Relaxed structures from a DFT study of gaseous Hf(MeCp)(NMe2); name: (dimethylamido)(methylcyclopentadienyl)hafnium

They can include metastable forms and fragments. An ion may have rearranged or come apart. Learned potentials proposed many of the starting structures.

The neutral form of Hf(MeCp)(NMe2) (8 C, 13 H, 1 Hf and 1 N atoms, singlet), relaxed in ωB97X-D3(BJ):
23
pbc="F F F"
Hf 0.232 0.028 0.382
C -1.8 1.541 0.255
C -2.209 0.311 -0.322
C -2.641 0.096 -1.746
C -2.19 -0.665 0.706
C -1.774 -0.043 1.912
C -1.533 1.326 1.632
H -1.718 2.491 -0.275
H -2.433 -0.932 -2.076
H -3.725 0.27 -1.852
H -2.123 0.786 -2.43
H -2.46 -1.715 0.585
H -1.673 -0.528 2.883
H -1.215 2.081 2.35
C 3.259 -0.39 0.943
N 2.188 -0.383 -0.037
C 2.684 -0.707 -1.363
H 4.044 0.351 0.693
H 2.878 -0.144 1.947
H 3.746 -1.384 1.007
H 3.446 0.022 -1.702
H 1.867 -0.7 -2.104
H 3.148 -1.713 -1.39

The cation of Hf(MeCp)(NMe2) (8 C, 13 H, 1 Hf and 1 N atoms, charge +1, doublet), relaxed in ωB97X-D3(BJ):
23
pbc="F F F"
Hf 0.222 1.355 -0.257
C -1.401 -0.339 -0.892
C -1.529 -0.185 0.513
C -1.294 -1.23 1.565
C -1.981 1.147 0.749
C -2.158 1.791 -0.507
C -1.784 0.878 -1.527
H -1.071 -1.242 -1.406
H -0.934 -0.784 2.503
H -2.241 -1.749 1.783
H -0.569 -1.986 1.234
H -2.196 1.574 1.731
H -2.505 2.815 -0.659
H -1.818 1.057 -2.602
C 1.882 -1.479 -0.376
N 1.568 -0.068 -0.28
C 2.741 0.792 -0.125
H 2.368 -1.841 0.546
H 0.962 -2.055 -0.536
H 2.562 -1.675 -1.224
H 3.299 0.595 0.806
H 2.451 1.882 -0.051
H 3.425 0.746 -0.989

The anion of Hf(MeCp)(NMe2) (8 C, 13 H, 1 Hf and 1 N atoms, charge -1, doublet), relaxed in ωB97X-D3(BJ):
23
pbc="F F F"
Hf 0.221 -0.011 0.265
C -1.818 1.53 0.22
C -2.315 0.324 -0.329
C -2.846 0.143 -1.724
C -2.233 -0.674 0.667
C -1.689 -0.094 1.851
C -1.431 1.286 1.573
H -1.751 2.481 -0.309
H -2.707 -0.895 -2.065
H -3.925 0.38 -1.773
H -2.319 0.799 -2.434
H -2.529 -1.716 0.537
H -1.551 -0.598 2.807
H -1.069 2.03 2.282
C 3.269 -0.365 0.99
N 2.257 -0.392 -0.033
C 2.822 -0.72 -1.319
H 4.061 0.393 0.782
H 2.825 -0.115 1.969
H 3.785 -1.347 1.102
H 3.59 0.02 -1.643
H 2.038 -0.74 -2.095
H 3.314 -1.72 -1.321
